Relaxed crystal structures

In2Te (Pnma), relaxed in r2SCAN+rVV10:
{"group": "Pnma", "cell": {"a": 13.225, "b": 4.342, "c": 6.725}, "sites": [["Te", "4c", 0.1529, 0.25, 1.0048], ["In", "4c", -0.0463, 0.25, 0.2763], ["In", "4c", 0.1799, 0.25, 0.4782]]}
